Relaxed surfaces of Cu5Sn4 (C2/m)

Miller indices refer to the conventional cell with roughly a = 12.5 Å, b = 4.2 Å, c = 12.5 Å, beta = 108.4°. A slab's termination, or an adsorbate's site, needn't be the most stable one. Unless it was free, the lattice is the bulk crystal's, which may come from another functional.

A (001) slab (20 Cu and 16 Sn atoms), relaxed in r2SCAN:
36
Lattice="6.6195 0 0 2.7248 8.0451 0 0 0 26.1394" pbc="T T F"
Sn 3.888 0.832 7.9
Sn 5.588 4.89 8.054
Sn 0.96 2.045 8.574
Sn 2.19 5.832 8.592
Cu 3.258 3.394 8.833
Cu 4.458 7.43 8.898
Cu 6.009 0.198 9.684
Cu 5.288 2.679 9.979
Cu 6.603 6.756 9.997
Cu 4.331 5.229 10.331
Cu 3.059 1.233 10.383
Cu 7.214 1.974 11.403
Sn 2.712 3.573 11.468
Cu 8.57 6.119 11.518
Sn 4.224 7.523 11.552
Sn 6.383 4.557 11.789
Sn 4.965 0.555 12.075
Cu 2.581 1.368 13.07
Cu 3.944 5.39 13.07
Sn 6.817 2.181 14.064
Sn 8.124 6.224 14.35
Sn 3.663 3.257 14.587
Cu 5.937 4.661 14.621
Cu 4.568 0.761 14.736
Sn 5.175 7.208 14.672
Cu 2.104 1.502 15.757
Cu 3.556 5.551 15.809
Cu 7.904 4.025 16.143
Cu 6.494 0.057 16.16
Cu 5.773 2.537 16.455
Cu 3.429 3.35 17.241
Cu 4.629 7.387 17.306
Sn 5.698 4.948 17.548
Sn 4.203 0.69 17.566
Sn 2.299 5.89 18.085
Sn 1.275 1.903 18.239

A (001) slab with H added as an adsorbate (20 Cu, 1 H and 16 Sn atoms), relaxed in r2SCAN with the first 19 atoms held:
37
Lattice="6.6195 0 0 2.7248 8.0451 0 0 0 26.1394" pbc="T T F"
Sn 3.888 0.832 6.65
Sn 5.588 4.89 6.804
Sn 0.96 2.045 7.324
Sn 2.19 5.832 7.342
Cu 3.258 3.394 7.583
Cu 4.458 7.43 7.648
Cu 6.009 0.198 8.434
Cu 5.288 2.679 8.729
Cu 6.603 6.756 8.747
Cu 3.059 1.233 9.133
Cu 4.331 5.229 9.081
Cu 7.214 1.974 10.153
Sn 2.712 3.573 10.218
Cu 8.57 6.119 10.268
Sn 4.224 7.523 10.302
Sn 6.383 4.557 10.539
Sn 4.965 0.555 10.825
Cu 2.581 1.368 11.82
Cu 3.944 5.39 11.82
Sn 6.816 2.21 12.784
Sn 8.12 6.224 13.053
Sn 3.656 3.269 13.315
Cu 5.926 4.671 13.368
Cu 4.553 0.785 13.456
Sn 5.134 7.216 13.477
Cu 2.062 1.531 14.572
Cu 6.547 0.007 14.722
Cu 3.519 5.532 14.679
Cu 7.96 4.068 14.797
Cu 5.983 2.458 15.278
Cu 3.532 3.242 15.961
Cu 4.615 7.395 16.127
Sn 4.311 0.634 16.232
Sn 5.723 4.909 16.26
Sn 2.042 5.956 16.823
Sn 1.365 1.982 17.137
H 1.391 0.017 17.497

A (001) slab with H added as an adsorbate (20 Cu, 1 H and 16 Sn atoms), relaxed in r2SCAN with the first 19 atoms held:
37
Lattice="6.6195 0 0 2.7248 8.0451 0 0 0 26.1394" pbc="T T F"
Sn 3.888 0.832 6.65
Sn 5.588 4.89 6.804
Sn 0.96 2.045 7.324
Sn 2.19 5.832 7.342
Cu 3.258 3.394 7.583
Cu 4.458 7.43 7.648
Cu 6.009 0.198 8.434
Cu 5.288 2.679 8.729
Cu 6.603 6.756 8.747
Cu 3.059 1.233 9.133
Cu 4.331 5.229 9.081
Cu 7.214 1.974 10.153
Sn 2.712 3.573 10.218
Cu 8.57 6.119 10.268
Sn 4.224 7.523 10.302
Sn 6.383 4.557 10.539
Sn 4.965 0.555 10.825
Cu 2.581 1.368 11.82
Cu 3.944 5.39 11.82
Sn 6.93 2.171 12.918
Sn 8.036 6.225 13.067
Cu 4.616 0.779 13.407
Sn 3.514 3.189 13.389
Cu 5.826 4.696 13.359
Sn 5.095 7.392 13.506
Cu 3.504 5.551 14.459
Cu 7.818 4.099 14.793
Cu 9.082 8.008 14.944
Cu 5.623 2.558 15.149
Cu 1.488 1.697 15.527
Cu 3.306 3.362 16.004
Cu 4.558 7.289 16.098
Sn 4.04 0.663 16.16
H 0.719 0.486 16.337
Sn 5.487 4.91 16.361
Sn 2.248 5.986 16.828
Sn 7.665 3.34 17.574

A (001) slab (20 Cu and 16 Sn atoms), relaxed in r2SCAN with the first 19 atoms held:
36
Lattice="6.6195 0 0 2.7248 8.0451 0 0 0 26.1394" pbc="T T F"
Sn 3.888 0.832 6.65
Sn 5.588 4.89 6.804
Sn 0.96 2.045 7.324
Sn 2.19 5.832 7.342
Cu 3.258 3.394 7.583
Cu 4.458 7.43 7.648
Cu 6.009 0.198 8.434
Cu 5.288 2.679 8.729
Cu 6.603 6.756 8.747
Cu 3.059 1.233 9.133
Cu 4.331 5.229 9.081
Cu 7.214 1.974 10.153
Sn 2.712 3.573 10.218
Cu 8.57 6.119 10.268
Sn 4.224 7.523 10.302
Sn 6.383 4.557 10.539
Sn 4.965 0.555 10.825
Cu 2.581 1.368 11.82
Cu 3.944 5.39 11.82
Sn 6.889 2.19 12.869
Sn 8.056 6.229 13.047
Cu 4.608 0.75 13.437
Sn 3.577 3.174 13.365
Cu 5.85 4.716 13.37
Sn 5.054 7.415 13.503
Cu 3.546 5.53 14.431
Cu 7.895 4.106 14.742
Cu 9.145 7.955 14.915
Cu 1.69 1.581 15.191
Cu 5.783 2.448 15.23
Cu 3.43 3.35 15.962
Cu 4.614 7.267 16.101
Sn 4.115 0.626 16.215
Sn 5.654 4.898 16.283
Sn 2.407 5.858 16.845
Sn 1.121 3.033 17.384

A (001) slab with CO added as an adsorbate (1 C, 20 Cu, 1 O and 16 Sn atoms), relaxed in r2SCAN with the first 19 atoms held:
38
Lattice="6.6195 0 0 2.7248 8.0451 0 0 0 26.1394" pbc="T T F"
Sn 3.888 0.832 6.65
Sn 5.588 4.89 6.804
Sn 0.96 2.045 7.324
Sn 2.19 5.832 7.342
Cu 3.258 3.394 7.583
Cu 4.458 7.43 7.648
Cu 6.009 0.198 8.434
Cu 5.288 2.679 8.729
Cu 6.603 6.756 8.747
Cu 3.059 1.233 9.133
Cu 4.331 5.229 9.081
Cu 7.214 1.974 10.153
Sn 2.712 3.573 10.218
Cu 8.57 6.119 10.268
Sn 4.224 7.523 10.302
Sn 6.383 4.557 10.539
Sn 4.965 0.555 10.825
Cu 2.581 1.368 11.82
Cu 3.944 5.39 11.82
Sn 6.901 2.179 12.889
Sn 8.066 6.235 13.015
Cu 5.855 4.703 13.339
Cu 4.546 0.761 13.375
Sn 3.537 3.184 13.482
Sn 5.038 7.356 13.475
Cu 3.508 5.542 14.561
Cu 6.43 0.017 14.721
Cu 7.883 4.153 14.773
Cu 5.713 2.595 15.199
Cu 1.554 1.745 15.388
Sn 4.005 0.66 16.074
Cu 3.37 3.455 16.144
Cu 4.479 7.358 16.106
Sn 5.76 5.048 16.217
Sn 2.082 6.079 16.776
Sn 6.613 1.001 17.445
C 3.18 3.373 17.983
O 3.13 3.226 19.113

A (001) slab (20 Cu and 16 Sn atoms), relaxed in r2SCAN with the first 19 atoms held:
36
Lattice="6.6195 0 0 2.7248 8.0451 0 0 0 26.1394" pbc="T T F"
Sn 3.888 0.832 6.65
Sn 5.588 4.89 6.804
Sn 0.96 2.045 7.324
Sn 2.19 5.832 7.342
Cu 3.258 3.394 7.583
Cu 4.458 7.43 7.648
Cu 6.009 0.198 8.434
Cu 5.288 2.679 8.729
Cu 6.603 6.756 8.747
Cu 3.059 1.233 9.133
Cu 4.331 5.229 9.081
Cu 7.214 1.974 10.153
Sn 2.712 3.573 10.218
Cu 8.57 6.119 10.268
Sn 4.224 7.523 10.302
Sn 6.383 4.557 10.539
Sn 4.965 0.555 10.825
Cu 2.581 1.368 11.82
Cu 3.944 5.39 11.82
Sn 6.937 2.152 12.934
Sn 8.039 6.217 13.035
Cu 5.85 4.684 13.337
Cu 4.57 0.768 13.423
Sn 3.564 3.192 13.372
Sn 5.074 7.375 13.499
Cu 3.525 5.55 14.452
Cu 7.871 4.073 14.767
Cu 9.127 7.995 14.799
Cu 5.697 2.507 15.197
Cu 1.464 1.717 15.619
Cu 3.413 3.412 15.963
Cu 4.507 7.28 16.087
Sn 3.921 0.762 16.198
Sn 5.706 4.94 16.234
Sn 2.263 5.681 16.826
Sn 6.519 0.593 17.547

A (001) slab with H added as an adsorbate (20 Cu, 1 H and 16 Sn atoms), relaxed in r2SCAN with the first 19 atoms held:
37
Lattice="6.6195 0 0 2.7248 8.0451 0 0 0 26.1394" pbc="T T F"
Sn 3.888 0.832 6.65
Sn 5.588 4.89 6.804
Sn 0.96 2.045 7.324
Sn 2.19 5.832 7.342
Cu 3.258 3.394 7.583
Cu 4.458 7.43 7.648
Cu 6.009 0.198 8.434
Cu 5.288 2.679 8.729
Cu 6.603 6.756 8.747
Cu 3.059 1.233 9.133
Cu 4.331 5.229 9.081
Cu 7.214 1.974 10.153
Sn 2.712 3.573 10.218
Cu 8.57 6.119 10.268
Sn 4.224 7.523 10.302
Sn 6.383 4.557 10.539
Sn 4.965 0.555 10.825
Cu 2.581 1.368 11.82
Cu 3.944 5.39 11.82
Sn 6.929 2.125 12.969
Sn 8.043 6.211 13.06
Sn 3.565 3.213 13.348
Cu 4.554 0.762 13.407
Cu 5.859 4.677 13.352
Sn 5.049 7.37 13.513
Cu 3.509 5.535 14.481
Cu 9.127 8.028 14.799
Cu 7.808 4.085 14.866
Cu 5.603 2.537 15.193
Cu 1.402 1.68 15.7
Cu 3.368 3.394 15.988
Cu 4.487 7.305 16.113
Sn 3.947 0.675 16.151
H 1.758 3.133 16.333
Sn 5.607 4.949 16.302
Sn 2.241 5.811 16.828
Sn 6.479 0.632 17.61

A (001) slab with H added as an adsorbate (20 Cu, 1 H and 16 Sn atoms), relaxed in r2SCAN with the first 19 atoms held:
37
Lattice="6.6195 0 0 2.7248 8.0451 0 0 0 26.1394" pbc="T T F"
Sn 3.888 0.832 6.65
Sn 5.588 4.89 6.804
Sn 0.96 2.045 7.324
Sn 2.19 5.832 7.342
Cu 3.258 3.394 7.583
Cu 4.458 7.43 7.648
Cu 6.009 0.198 8.434
Cu 5.288 2.679 8.729
Cu 6.603 6.756 8.747
Cu 3.059 1.233 9.133
Cu 4.331 5.229 9.081
Cu 7.214 1.974 10.153
Sn 2.712 3.573 10.218
Cu 8.57 6.119 10.268
Sn 4.224 7.523 10.302
Sn 6.383 4.557 10.539
Sn 4.965 0.555 10.825
Cu 2.581 1.368 11.82
Cu 3.944 5.39 11.82
Sn 6.95 2.146 12.989
Sn 8.049 6.244 13.041
Cu 5.844 4.706 13.32
Cu 4.568 0.768 13.407
Sn 3.55 3.198 13.4
Sn 5.041 7.379 13.505
Cu 3.51 5.537 14.49
Cu 7.83 4.102 14.738
Cu 6.461 0.03 14.792
Cu 5.615 2.526 15.218
Cu 1.404 1.783 15.836
Cu 3.336 3.411 16.039
Sn 3.963 0.627 16.126
Cu 4.488 7.296 16.114
Sn 5.65 4.937 16.262
Sn 2.182 5.783 16.794
H 2.126 2.787 16.906
Sn 6.475 0.597 17.629

A (001) slab with H added as an adsorbate (20 Cu, 1 H and 16 Sn atoms), relaxed in r2SCAN with the first 19 atoms held:
37
Lattice="6.6195 0 0 2.7248 8.0451 0 0 0 26.1394" pbc="T T F"
Sn 3.888 0.832 6.65
Sn 5.588 4.89 6.804
Sn 0.96 2.045 7.324
Sn 2.19 5.832 7.342
Cu 3.258 3.394 7.583
Cu 4.458 7.43 7.648
Cu 6.009 0.198 8.434
Cu 5.288 2.679 8.729
Cu 6.603 6.756 8.747
Cu 3.059 1.233 9.133
Cu 4.331 5.229 9.081
Cu 7.214 1.974 10.153
Sn 2.712 3.573 10.218
Cu 8.57 6.119 10.268
Sn 4.224 7.523 10.302
Sn 6.383 4.557 10.539
Sn 4.965 0.555 10.825
Cu 2.581 1.368 11.82
Cu 3.944 5.39 11.82
Sn 6.928 2.158 12.919
Sn 8.036 6.238 13.001
Cu 5.847 4.705 13.307
Cu 4.549 0.765 13.418
Sn 3.553 3.19 13.419
Sn 5.05 7.369 13.501
Cu 3.474 5.552 14.487
Cu 6.447 0.006 14.726
Cu 7.866 4.055 14.703
Cu 5.683 2.519 15.191
Cu 1.453 1.7 15.624
Cu 3.384 3.424 16.055
Cu 4.479 7.243 16.105
Sn 3.905 0.767 16.182
Sn 5.76 4.954 16.191
Sn 2.107 5.701 16.814
H 3.022 4.099 17.503
Sn 6.501 0.569 17.552

A (001) slab with H added as an adsorbate (20 Cu, 1 H and 16 Sn atoms), relaxed in r2SCAN with the first 19 atoms held:
37
Lattice="6.6195 0 0 2.7248 8.0451 0 0 0 26.1394" pbc="T T F"
Sn 3.888 0.832 6.65
Sn 5.588 4.89 6.804
Sn 0.96 2.045 7.324
Sn 2.19 5.832 7.342
Cu 3.258 3.394 7.583
Cu 4.458 7.43 7.648
Cu 6.009 0.198 8.434
Cu 5.288 2.679 8.729
Cu 6.603 6.756 8.747
Cu 3.059 1.233 9.133
Cu 4.331 5.229 9.081
Cu 7.214 1.974 10.153
Sn 2.712 3.573 10.218
Cu 8.57 6.119 10.268
Sn 4.224 7.523 10.302
Sn 6.383 4.557 10.539
Sn 4.965 0.555 10.825
Cu 2.581 1.368 11.82
Cu 3.944 5.39 11.82
Sn 6.928 2.147 12.889
Sn 8.041 6.23 13.042
Cu 5.843 4.698 13.322
Cu 4.572 0.767 13.401
Sn 3.557 3.204 13.37
Sn 5.04 7.395 13.55
Cu 3.502 5.567 14.524
Cu 7.864 4.065 14.705
Cu 9.084 7.996 14.876
Cu 5.692 2.527 15.129
Cu 1.465 1.73 15.517
Cu 3.4 3.431 15.977
Sn 3.955 0.768 16.129
Sn 5.696 4.903 16.22
Cu 4.52 7.276 16.162
Sn 2.062 5.686 16.818
Sn 6.642 0.73 17.597
H 4.22 7.321 17.708
